Relaxed structures: P21/c LaTaO4(001) on P3221 SiO2(10-10)

2 cells of LaTaO4(001) on 3 of SiO2(10-10), with [010] along [0001]; the film is strained by −3.2% and −4.0% in the plane and +4.5% along its normal. The learned potential PET-MAD placed the film on the substrate, for up to three pairs of terminations. DFT then relaxed up to 6 Å on each side of the interface, with the rest of the substrate held and the rest of the film rigid, and the same atoms of each slab alone.

The interface (20 La, 170 O, 45 Si and 20 Ta atoms), relaxed in r2SCAN+rVV10:
255
Lattice="0 5.3827 0 -14.622 0 0 0 0 53.76" pbc="T T F"
O -13.638 3.945 6.898
O -8.764 3.945 6.898
O -3.89 3.945 6.898
O -11.87 0.761 7.136
O -6.996 0.761 7.136
O -2.122 0.761 7.136
Si -13.154 5.165 7.687
Si -8.28 5.165 7.687
Si -3.406 5.165 7.687
Si -10.784 1.584 7.905
Si -5.91 1.584 7.905
Si -1.036 1.584 7.905
O -14.216 1.032 7.994
O -9.342 1.032 7.994
O -4.468 1.032 7.994
O -11.064 2.802 8.849
O -6.19 2.802 8.849
O -1.316 2.802 8.849
O -12.652 4.863 9.252
O -7.778 4.863 9.252
O -2.904 4.863 9.252
Si -11.986 3.586 9.947
Si -7.112 3.586 9.947
Si -2.238 3.586 9.947
O -12.996 2.469 10.522
O -8.122 2.469 10.522
O -3.248 2.469 10.522
O -11.05 4.16 11.133
O -6.176 4.16 11.133
O -1.302 4.16 11.133
O -10.09 1.18 11.656
O -5.216 1.18 11.656
O -0.342 1.18 11.656
Si -13.493 1.802 11.901
Si -8.619 1.802 11.901
Si -3.745 1.802 11.901
Si -11.053 0 12.202
Si -6.179 0 12.202
Si -1.305 0 12.202
O -12.53 0.604 12.428
O -7.656 0.604 12.428
O -2.782 0.604 12.428
O -13.515 2.984 12.996
O -8.641 2.984 12.996
O -3.767 2.984 12.996
O -10.51 4.779 13.594
O -5.636 4.779 13.594
O -0.762 4.779 13.594
Si -14.449 3.588 14.162
Si -9.575 3.588 14.162
Si -4.701 3.588 14.162
O -10.51 2.398 14.731
O -5.636 2.398 14.731
O -0.762 2.398 14.731
O -13.515 4.193 15.329
O -8.641 4.193 15.329
O -3.767 4.193 15.329
O -12.53 1.19 15.897
O -7.656 1.19 15.897
O -2.782 1.19 15.897
Si -11.053 1.794 16.123
Si -6.179 1.794 16.123
Si -1.305 1.794 16.123
Si -13.49 0 16.423
Si -8.616 0 16.423
Si -3.742 0 16.423
O -10.093 0.604 16.649
O -5.219 0.604 16.649
O -0.345 0.604 16.649
O -11.078 2.984 17.217
O -6.204 2.984 17.217
O -1.33 2.984 17.217
O -12.947 4.779 17.815
O -8.073 4.779 17.815
O -3.199 4.779 17.815
Si -12.012 3.588 18.384
Si -7.138 3.588 18.384
Si -2.264 3.588 18.384
O -12.947 2.398 18.952
O -8.073 2.398 18.952
O -3.199 2.398 18.952
O -11.078 4.193 19.55
O -6.204 4.193 19.55
O -1.33 4.193 19.55
O -10.093 1.19 20.118
O -5.219 1.19 20.118
O -0.345 1.19 20.118
Si -13.49 1.794 20.344
Si -8.616 1.794 20.344
Si -3.742 1.794 20.344
Si -11.053 0 20.644
Si -6.179 0 20.644
Si -1.305 0 20.644
O -12.53 0.604 20.87
O -7.656 0.604 20.87
O -2.782 0.604 20.87
O -13.515 2.984 21.438
O -8.641 2.984 21.438
O -3.767 2.984 21.438
O -10.534 4.745 22.035
O -5.618 4.827 22.039
O -0.767 4.751 22.035
Si -4.765 3.562 22.539
Si -9.605 3.545 22.604
Si -14.408 3.618 22.652
O -5.77 2.367 22.902
O -10.518 2.297 23.109
O -0.674 2.481 23.415
O -3.853 4.049 23.772
O -8.711 4.137 23.809
O -13.494 4.311 23.785
O -7.704 1.136 24.094
O -2.664 0.982 24.168
Si -6.27 1.819 24.329
O -12.49 1.211 24.536
Si -10.994 1.819 24.58
Si -1.32 1.718 24.678
Si -3.814 5.363 24.704
Si -8.589 0.006 24.824
O -5.238 0.684 24.838
Si -13.405 5.354 25.026
O -10.056 0.619 25.171
O -0.27 0.635 25.337
O -6.26 3.067 25.347
O -10.924 3.136 25.496
O -1.757 2.685 25.934
O -3.392 4.825 26.165
O -7.905 4.932 26.233
O -12.839 4.59 26.336
O -8.456 2.414 26.596
Si -7.259 3.44 26.595
Si -2.969 3.417 26.815
Si -11.649 3.585 26.882
O -4.057 2.241 27.091
O -12.121 2.154 27.532
O -6.417 3.411 27.973
O -10.629 4.24 27.951
La -9.296 1.117 28.157
O -2.346 3.816 28.231
La -1.525 1.167 28.377
Ta -5.241 1.761 28.634
O -14.03 0.063 28.713
O -6.795 0.834 28.652
O -14.489 2.576 29.009
O -3.972 0.407 29.11
Ta -12.93 1.486 29.206
O -11.254 0.621 29.737
O -4.859 3.071 29.967
O -9.319 2.747 30.083
O -12.23 3.21 30.132
Ta -10.584 4.174 30.181
Ta -3.205 4.178 30.217
O -8.931 5.332 30.18
O -1.721 0.025 30.372
O -2.106 2.694 30.464
La -7.051 4.221 30.634
La -14.427 4.096 30.821
O -13.352 0.96 31.184
O -5.736 0.729 31.252
O -3.546 4.425 32.048
O -10.706 4.373 32.066
La -9.687 1.385 32.256
La -2.447 1.344 32.409
O -7.454 2.687 32.514
O -0.2 2.697 32.73
O -7.852 0.061 32.79
O -0.541 0.061 32.888
Ta -6.27 1.232 32.947
Ta -13.619 1.27 33.058
O -11.971 2.27 33.214
O -4.661 2.282 33.274
O -12.884 4.98 33.903
O -5.573 4.98 33.903
Ta -11.26 3.941 34.137
Ta -3.949 3.941 34.137
O -9.713 2.741 34.285
O -2.401 2.741 34.285
O -10.069 5.371 34.431
O -2.758 5.371 34.431
La -7.824 4.025 34.784
La -0.513 4.025 34.784
O -13.974 1.788 35.14
O -6.663 1.788 35.14
O -11.617 3.658 36.002
O -4.306 3.658 36.002
La -10.474 1.407 36.344
La -3.163 1.407 36.344
O -8.228 0.052 36.694
O -0.917 0.052 36.694
O -8.572 2.689 36.839
O -1.261 2.689 36.839
Ta -14.338 1.481 36.983
Ta -7.027 1.481 36.983
O -12.717 0.444 37.249
O -5.406 0.444 37.249
O -13.645 3.145 37.884
O -6.334 3.145 37.884
Ta -12.018 4.155 38.129
Ta -4.707 4.155 38.129
O -10.471 5.362 38.282
O -3.16 5.362 38.282
O -10.796 2.745 38.435
O -3.485 2.745 38.435
La -8.574 4.106 38.782
La -1.263 4.106 38.782
O -7.383 0.931 39.134
O -0.071 0.931 39.134
O -12.368 4.457 39.991
O -5.057 4.457 39.991
La -11.205 1.304 40.332
La -3.894 1.304 40.332
O -8.965 2.682 40.693
O -1.654 2.682 40.693
O -9.301 0.055 40.839
O -1.99 0.055 40.839
Ta -7.747 1.257 40.977
Ta -0.436 1.257 40.977
O -13.431 2.271 41.239
O -6.12 2.271 41.239
O -14.339 4.937 41.833
O -7.029 4.937 41.833
Ta -12.696 3.961 41.977
Ta -5.385 3.961 41.977
O -11.175 2.763 42.253
O -3.864 2.763 42.253
O -11.55 0.005 42.398
O -4.239 0.005 42.398
La -9.196 3.972 42.776
La -1.885 3.972 42.776
O -8.187 1.761 43.033
O -0.876 1.761 43.033
O -13.107 3.562 43.905
O -5.796 3.562 43.905
La -11.803 1.42 44.346
La -4.492 1.42 44.346
O -9.729 0.059 44.638
O -2.418 0.059 44.638
O -9.916 2.751 44.84
O -2.605 2.751 44.84
O -14.097 0.492 44.954
O -6.786 0.492 44.954
Ta -8.457 1.438 45.138
Ta -1.146 1.438 45.138
Ta -13.364 4.096 45.71
Ta -6.053 4.096 45.71
O -7.733 3.288 46.093
O -0.422 3.288 46.093
O -12.215 2.792 46.347
O -4.904 2.792 46.347
O -12.031 5.33 46.325
O -4.72 5.33 46.325
La -10.033 4.199 46.669
La -2.722 4.199 46.669
O -8.863 0.878 46.88
O -1.552 0.878 46.88

The strained slab of P21/c LaTaO4(001) alone (20 La, 80 O and 20 Ta atoms), relaxed in r2SCAN+rVV10:
120
Lattice="0 5.3827 0 -14.622 0 0 0 0 32" pbc="T T F"
O -2.397 4.896 6.662
La -3.627 2.869 6.928
La -10.698 2.625 7.007
O -8.599 3.951 7.078
O -12.912 1.349 7.216
O -5.735 1.608 7.245
O -12.668 3.866 7.22
O -5.626 4.079 7.304
O -1.132 1.887 7.402
O -8.418 1.381 7.535
Ta -14.087 2.675 7.82
Ta -7.021 2.881 7.84
Ta -1.899 0.053 8.381
O -0.212 4.471 8.491
O -10.613 1.216 8.74
O -3.304 1.411 8.7
Ta -8.998 5.292 8.654
O -10.459 4.006 8.871
O -3.171 4.089 8.934
La -5.247 0.137 9.192
O -7.379 4.395 9.188
La -12.556 5.356 9.194
O -13.868 2.16 9.634
O -6.736 2.079 9.67
O -1.618 0.355 10.519
O -9.013 0.309 10.572
La -10.027 2.568 10.843
La -2.681 2.579 10.795
O -5.063 3.989 11.129
O -12.312 3.949 11.156
O -11.969 1.329 11.296
O -4.657 1.377 11.295
Ta -6.208 2.56 11.511
Ta -13.492 2.541 11.588
O -0.501 3.514 11.722
O -7.867 3.484 11.821
O -14.236 0.874 12.355
O -6.925 0.874 12.355
Ta -8.549 5.218 12.588
Ta -1.238 5.218 12.588
O -10.096 4.018 12.736
O -2.785 4.018 12.736
O -9.74 1.265 12.883
O -2.429 1.265 12.883
La -11.985 5.302 13.235
La -4.674 5.302 13.235
O -13.145 3.065 13.591
O -5.834 3.065 13.591
O -8.192 4.935 14.453
O -0.881 4.935 14.453
La -9.335 2.684 14.795
La -2.024 2.684 14.795
O -11.581 1.328 15.145
O -4.27 1.328 15.145
O -11.237 3.965 15.29
O -3.926 3.965 15.29
Ta -12.782 2.758 15.435
Ta -5.471 2.758 15.435
O -14.403 1.721 15.701
O -7.092 1.721 15.701
O -13.474 4.421 16.336
O -6.163 4.421 16.336
Ta -7.791 0.049 16.58
Ta -0.48 0.049 16.58
O -9.338 1.256 16.733
O -2.027 1.256 16.733
O -9.012 4.022 16.886
O -1.701 4.022 16.886
La -11.235 0 17.233
La -3.924 0 17.233
O -12.426 2.208 17.585
O -5.115 2.208 17.585
O -7.441 0.351 18.442
O -0.13 0.351 18.442
La -8.604 2.581 18.784
La -1.293 2.581 18.784
O -10.844 3.959 19.144
O -3.533 3.959 19.144
O -10.507 1.332 19.291
O -3.196 1.332 19.291
Ta -12.062 2.534 19.428
Ta -4.751 2.534 19.428
O -13.689 3.547 19.691
O -6.378 3.547 19.691
O -12.78 0.831 20.285
O -5.469 0.831 20.285
Ta -14.424 5.238 20.429
Ta -7.113 5.238 20.429
O -8.634 4.04 20.705
O -1.323 4.04 20.705
O -8.259 1.282 20.849
O -0.948 1.282 20.849
La -10.613 5.249 21.227
La -3.302 5.249 21.227
O -11.622 3.037 21.485
O -4.311 3.037 21.485
O -14.013 4.839 22.357
O -6.702 4.839 22.357
La -8.005 2.697 22.798
La -0.694 2.697 22.798
O -10.079 1.335 23.089
O -2.768 1.335 23.089
O -9.893 4.028 23.292
O -2.582 4.028 23.292
O -13.023 1.768 23.405
O -5.712 1.768 23.405
Ta -11.352 2.714 23.59
Ta -4.041 2.714 23.59
Ta -13.756 5.373 24.162
Ta -6.445 5.373 24.162
O -12.076 4.565 24.544
O -4.765 4.565 24.544
O -7.778 1.224 24.776
O -0.467 1.224 24.776
O -7.594 4.069 24.798
O -0.283 4.069 24.798
La -9.776 0.093 25.12
La -2.465 0.093 25.12
O -10.946 2.155 25.331
O -3.635 2.155 25.331

The interface (20 La, 170 O, 45 Si and 20 Ta atoms), relaxed in r2SCAN+rVV10:
255
Lattice="0 5.3827 0 -14.622 0 0 0 0 56" pbc="T T F"
O -10.149 4.505 7.492
O -5.275 4.505 7.492
O -0.401 4.505 7.492
Si -9.779 3.753 8.743
Si -4.905 3.753 8.743
Si -0.031 3.753 8.743
O -10.487 2.419 9.285
O -5.613 2.419 9.285
O -0.739 2.419 9.285
O -13.547 4.196 9.839
O -8.673 4.196 9.839
O -3.799 4.196 9.839
O -12.494 1.178 10.429
O -7.62 1.178 10.429
O -2.746 1.178 10.429
Si -11.027 1.794 10.675
Si -6.153 1.794 10.675
Si -1.279 1.794 10.675
Si -13.462 5.38 10.951
Si -8.588 5.38 10.951
Si -3.714 5.38 10.951
O -10.067 0.599 11.181
O -5.193 0.599 11.181
O -0.319 0.599 11.181
O -11.06 2.972 11.777
O -6.186 2.972 11.777
O -1.312 2.972 11.777
O -12.926 4.76 12.334
O -8.052 4.76 12.334
O -3.178 4.76 12.334
Si -12.003 3.579 12.937
Si -7.129 3.579 12.937
Si -2.255 3.579 12.937
O -12.946 2.396 13.502
O -8.072 2.396 13.502
O -3.198 2.396 13.502
O -11.078 4.193 14.102
O -6.204 4.193 14.102
O -1.33 4.193 14.102
O -10.093 1.19 14.671
O -5.219 1.19 14.671
O -0.345 1.19 14.671
Si -13.49 1.794 14.896
Si -8.616 1.794 14.896
Si -3.742 1.794 14.896
Si -11.053 0 15.197
Si -6.179 0 15.197
Si -1.305 0 15.197
O -12.53 0.604 15.422
O -7.656 0.604 15.422
O -2.782 0.604 15.422
O -13.515 2.984 15.991
O -8.641 2.984 15.991
O -3.767 2.984 15.991
O -10.51 4.779 16.589
O -5.636 4.779 16.589
O -0.762 4.779 16.589
Si -14.449 3.588 17.157
Si -9.575 3.588 17.157
Si -4.701 3.588 17.157
O -10.51 2.398 17.725
O -5.636 2.398 17.725
O -0.762 2.398 17.725
O -13.515 4.193 18.323
O -8.641 4.193 18.323
O -3.767 4.193 18.323
O -12.53 1.19 18.892
O -7.656 1.19 18.892
O -2.782 1.19 18.892
Si -11.053 1.794 19.117
Si -6.179 1.794 19.117
Si -1.305 1.794 19.117
Si -13.49 0 19.418
Si -8.616 0 19.418
Si -3.742 0 19.418
O -10.093 0.604 19.643
O -5.219 0.604 19.643
O -0.345 0.604 19.643
O -11.078 2.984 20.212
O -6.204 2.984 20.212
O -1.33 2.984 20.212
O -12.947 4.779 20.81
O -8.073 4.779 20.81
O -3.199 4.779 20.81
Si -12.012 3.588 21.378
Si -7.138 3.588 21.378
Si -2.264 3.588 21.378
O -12.947 2.398 21.946
O -8.073 2.398 21.946
O -3.199 2.398 21.946
O -11.078 4.193 22.544
O -6.204 4.193 22.544
O -1.33 4.193 22.544
O -10.093 1.19 23.113
O -5.219 1.19 23.113
O -0.345 1.19 23.113
Si -13.49 1.794 23.338
Si -8.616 1.794 23.338
Si -3.742 1.794 23.338
Si -11.054 0 23.637
Si -1.312 0.012 23.624
Si -6.174 5.377 23.649
O -2.792 0.593 23.837
O -12.533 0.608 23.877
O -7.653 0.602 23.868
O -13.518 3.03 24.365
O -8.59 3.002 24.43
O -3.843 2.894 24.553
O -10.521 4.712 24.996
O -5.619 4.767 25.044
O -0.779 4.797 25.018
Si -14.548 3.523 25.494
Si -9.67 3.462 25.549
Si -4.836 3.507 25.693
O -10.56 2.108 25.765
O -0.902 2.301 25.895
O -5.892 2.366 26.194
O -13.741 3.86 26.81
O -9.008 3.956 26.939
O -4.005 4.063 27.014
O -11.946 0.201 27.233
Si -11.003 1.502 27.202
O -2.39 0.845 27.26
Si -1.028 1.684 27.383
O -7.196 0.313 27.571
Si -6.224 1.604 27.606
O -14.401 0.795 27.853
Si -13.301 4.985 27.852
O -9.661 0.989 28.021
O -11.611 2.686 28.046
Si -3.544 5.334 27.951
O -4.752 1.06 28.089
Si -8.631 5.085 28.055
O -1.075 2.851 28.543
O -6.844 2.705 28.615
O -13.282 4.351 29.342
O -3.039 4.923 29.412
O -8.799 4.449 29.548
La -3.561 2.599 29.99
La -10.598 2.736 29.996
Ta -14.491 2.9 30.148
O -12.995 1.934 30.503
O -5.673 1.418 30.557
Ta -6.877 2.808 30.567
O -5.383 3.957 30.567
O -8.493 1.624 30.791
O -1.147 1.572 30.759
O -0.286 4.289 31.412
Ta -9.106 0.091 31.856
Ta -1.878 0.078 31.882
O -10.728 1.332 31.914
O -10.508 4.167 31.889
O -7.602 4.294 31.858
O -3.369 1.278 31.975
O -3.009 3.974 31.985
La -5.364 0.007 32.429
La -12.685 0.189 32.36
O -6.692 2.08 32.868
O -14.126 1.955 32.996
O -1.605 0.268 33.701
O -8.977 0.374 33.707
La -10.121 2.666 33.99
La -2.789 2.63 34.052
O -12.376 3.967 34.202
O -5.007 3.915 34.316
O -11.964 1.335 34.459
O -4.658 1.313 34.501
Ta -6.249 2.501 34.633
Ta -13.566 2.518 34.65
O -7.858 3.558 34.915
O -0.554 3.547 34.96
O -14.247 0.873 35.577
O -6.936 0.873 35.577
Ta -8.559 5.218 35.81
Ta -1.248 5.218 35.81
O -10.107 4.018 35.958
O -2.796 4.018 35.958
O -9.751 1.264 36.105
O -2.439 1.264 36.105
La -11.996 5.301 36.457
La -4.685 5.301 36.457
O -13.156 3.064 36.813
O -5.845 3.064 36.813
O -8.203 4.934 37.675
O -0.891 4.934 37.675
La -9.346 2.683 38.017
La -2.035 2.683 38.017
O -11.592 1.328 38.367
O -4.281 1.328 38.367
O -11.248 3.965 38.512
O -3.937 3.965 38.512
Ta -12.793 2.758 38.657
Ta -5.482 2.758 38.657
O -14.413 1.721 38.923
O -7.102 1.721 38.923
O -13.485 4.421 39.558
O -6.174 4.421 39.558
Ta -7.802 0.049 39.802
Ta -0.491 0.049 39.802
O -9.348 1.256 39.955
O -2.037 1.256 39.955
O -9.023 4.022 40.108
O -1.712 4.022 40.108
La -11.246 0 40.455
La -3.935 0 40.455
O -12.437 2.208 40.807
O -5.126 2.208 40.807
O -7.452 0.351 41.664
O -0.141 0.351 41.664
La -8.615 2.58 42.005
La -1.304 2.58 42.005
O -10.855 3.958 42.366
O -3.544 3.958 42.366
O -10.518 1.332 42.513
O -3.207 1.332 42.513
Ta -12.073 2.534 42.65
Ta -4.761 2.534 42.65
O -13.7 3.547 42.913
O -6.389 3.547 42.913
O -12.791 0.831 43.507
O -5.48 0.831 43.507
Ta -14.435 5.238 43.651
Ta -7.124 5.238 43.651
O -8.645 4.04 43.927
O -1.334 4.04 43.927
O -8.269 1.282 44.071
O -0.958 1.282 44.071
La -10.623 5.249 44.449
La -3.312 5.249 44.449
O -11.633 3.037 44.706
O -4.322 3.037 44.706
O -14.024 4.839 45.579
O -6.713 4.839 45.579
La -8.016 2.696 46.02
La -0.705 2.696 46.02
O -10.09 1.335 46.311
O -2.779 1.335 46.311
O -9.904 4.028 46.514
O -2.593 4.028 46.514
O -13.034 1.768 46.627
O -5.723 1.768 46.627
Ta -11.362 2.714 46.812
Ta -4.051 2.714 46.812
Ta -13.767 5.373 47.384
Ta -6.456 5.373 47.384
O -12.087 4.565 47.766
O -4.776 4.565 47.766
O -7.789 1.223 47.998
O -0.478 1.223 47.998
O -7.605 4.069 48.02
O -0.294 4.069 48.02
La -9.786 0.093 48.342
La -2.475 0.093 48.342
O -10.957 2.155 48.553
O -3.646 2.155 48.553
